Relaxed structures from a DFT study of the recoil ejection of H from the surface of a rearranged form of α-cristobalite SiO2(101) with NH2

They can include metastable forms, forms that only their symmetry keeps from distorting, and reference structures, such as a clean host or a free molecule. Many lattices were held, and may come from another functional. Learned potentials proposed many of the starting structures, and made any amorphous part.

A slab (24 H, 8 N, 56 O and 32 Si atoms), relaxed in r2SCAN with the first 40 atoms held:
120
Lattice="12.8567 0 0 -2.0524 12.6918 0 0 0 23.1" pbc="T T F"
H 7.08 2.814 2
H 3.353 5.987 2
H -0.375 9.16 2
H 8.755 12.333 2
H 1.73 0.184 2.474
H 10.859 3.357 2.474
H 7.132 6.53 2.474
H 3.405 9.703 2.474
O 5.86 1.102 3.332
O 2.133 4.275 3.332
O 11.262 7.448 3.332
O 7.535 10.621 3.332
Si 6.589 2.542 3.355
Si 2.862 5.715 3.355
Si -0.866 8.888 3.355
Si 8.264 12.061 3.355
Si 2.254 0.294 3.843
O 9.266 0.518 3.774
Si 11.383 3.467 3.843
O 5.539 3.691 3.774
Si 7.656 6.64 3.843
O 1.812 6.864 3.774
Si 3.929 9.813 3.843
O 10.941 10.037 3.774
O 0 2.816 3.898
O 9.129 5.989 3.898
O 5.402 9.162 3.898
O 1.675 12.335 3.898
Si 5.232 0.017 4.345
O 2.383 1.84 4.29
Si 1.505 3.19 4.345
O 11.512 5.013 4.29
Si 10.634 6.363 4.345
O 7.785 8.186 4.29
Si 6.907 9.536 4.345
O 4.058 11.358 4.29
O 7.806 2.577 4.414
O 4.078 5.75 4.414
O 0.351 8.923 4.414
O 9.48 12.096 4.414
Si 9.103 1.718 4.858
O 10.406 2.673 4.858
Si 5.376 4.891 4.858
O 6.679 5.846 4.857
Si 1.648 8.064 4.858
O 2.952 9.019 4.857
Si 10.778 11.237 4.858
O -0.776 12.192 4.857
O 5.247 0.634 5.835
O 1.52 3.807 5.836
O 10.649 6.98 5.835
O 6.922 10.153 5.835
O 8.92 1.157 6.363
O 5.193 4.33 6.363
O 1.466 7.503 6.363
O 10.595 10.676 6.363
Si 4.619 0.42 7.303
O 0.086 2.187 7.331
Si 0.892 3.593 7.303
O 9.216 5.361 7.331
Si 10.021 6.766 7.303
O 5.488 8.533 7.331
Si 6.293 9.939 7.303
O 1.761 11.706 7.331
O 3.595 1.616 7.655
O -0.132 4.789 7.656
O 8.997 7.962 7.656
O 5.269 11.135 7.655
Si 8.974 1.706 7.891
Si 5.246 4.879 7.891
Si 1.519 8.052 7.891
Si 10.648 11.225 7.891
O 8.123 3.07 7.999
O 4.395 6.243 8
O 0.668 9.416 8
O 9.797 12.589 8
O 5.794 0.431 8.409
Si 11.982 1.458 8.417
O 10.475 2.044 8.376
O 2.067 3.603 8.409
Si 8.255 4.631 8.417
O 6.748 5.217 8.376
O 11.197 6.777 8.408
Si 4.527 7.803 8.417
O 3.02 8.39 8.376
O 7.469 9.95 8.408
Si 0.8 10.976 8.417
O -0.707 11.563 8.376
Si 3.37 2.722 8.818
Si -0.358 5.895 8.818
Si 8.771 9.069 8.818
Si 5.044 12.241 8.818
O 8.347 0.585 8.876
O 4.62 3.758 8.876
O 0.893 6.931 8.876
O 10.022 10.104 8.876
N -0.234 1.798 9.962
N 8.895 4.97 9.962
N 5.168 8.143 9.962
N 1.44 11.316 9.962
H 0.773 1.701 10.101
H 9.902 4.873 10.101
H 6.175 8.046 10.101
H 2.447 11.22 10.101
H 3.33 0.915 10.316
N 3.099 1.908 10.284
H -0.397 4.089 10.318
N -0.631 5.082 10.284
H 8.733 7.262 10.318
N 8.499 8.255 10.284
H 5.005 10.434 10.317
N 4.772 11.427 10.284
H 12.123 1.445 10.771
H 8.396 4.617 10.771
H 4.669 7.79 10.771
H 0.941 10.964 10.771
H 3.283 2.36 11.17
H -0.453 5.535 11.171
H 8.678 8.707 11.17
H 4.952 11.88 11.17
